Relaxed crystal structures

InGa3P4 (I-42m), relaxed in r2SCAN:
{"group": "I-42m", "cell": {"a": 5.566, "c": 11.109}, "sites": [["In", "2a", 0, 0, 0], ["Ga", "2b", 0, 0, 0.5], ["Ga", "4d", 0, 0.5, 0.25], ["P", "8i", 0.2633, 0.2633, 0.1302]]}
